Relaxed structures: Fm-3m Al(100) on P4/nmm NdOCl(001)

2 cells of Al(100) on 1 of NdOCl(001), with [010] along [100]; the film is strained by +1.3% and +1.3% in the plane and −1.3% along its normal. The learned potential PET-MAD placed the film on the substrate, for up to three pairs of terminations. DFT then relaxed up to 6 Å on each side of the interface, with the rest of the substrate held and the rest of the film rigid, and the same atoms of each slab alone.

The interface (Al12Cl6Nd6O6), relaxed in r2SCAN+rVV10:
30
Lattice="4.0312 0 0 0 4.0312 0 0 0 44.8" pbc="T T F"
Cl 2.015 0.002 6.558
Nd 0.002 2.016 7.995
O 0.005 0.001 9.241
O 2.02 2.016 9.238
Nd 2.018 0.002 10.478
Cl 0 2.016 11.87
Cl 2.016 0 13.602
Nd 0 2.016 14.933
O 0 0 16.119
O 2.016 2.016 16.119
Nd 2.016 0 17.304
Cl 0 2.016 18.635
Cl 2.016 0 20.367
Nd 0.001 2.016 21.683
O 0.001 0.001 22.866
O 2.017 2.016 22.866
Nd 2.017 0.001 24.046
Cl 0.003 2.017 25.404
Al 0.002 2.013 28.598
Al 2.016 4.028 28.613
Al 2.017 2.012 30.604
Al 0.001 4.028 30.604
Al 0.002 2.013 32.592
Al 2.017 4.028 32.598
Al 2.018 2.013 34.692
Al 0.002 4.029 34.692
Al 0.003 2.012 36.683
Al 2.019 4.028 36.683
Al 2.019 2.011 38.692
Al 0.004 4.027 38.692

The strained slab of Fm-3m Al(100) alone (Al12), relaxed in r2SCAN+rVV10:
12
Lattice="4.0312 0 0 0 4.0312 0 0 0 23.04" pbc="T T F"
Al 2.036 0.007 6.436
Al 0.021 2.022 6.436
Al 0.021 0.007 8.436
Al 2.036 2.022 8.436
Al 2.036 0.007 10.425
Al 0.021 2.022 10.425
Al 0.02 0.007 12.519
Al 2.036 2.022 12.519
Al 2.037 0.006 14.51
Al 0.021 2.022 14.51
Al 0.022 0.005 16.519
Al 2.037 2.02 16.519
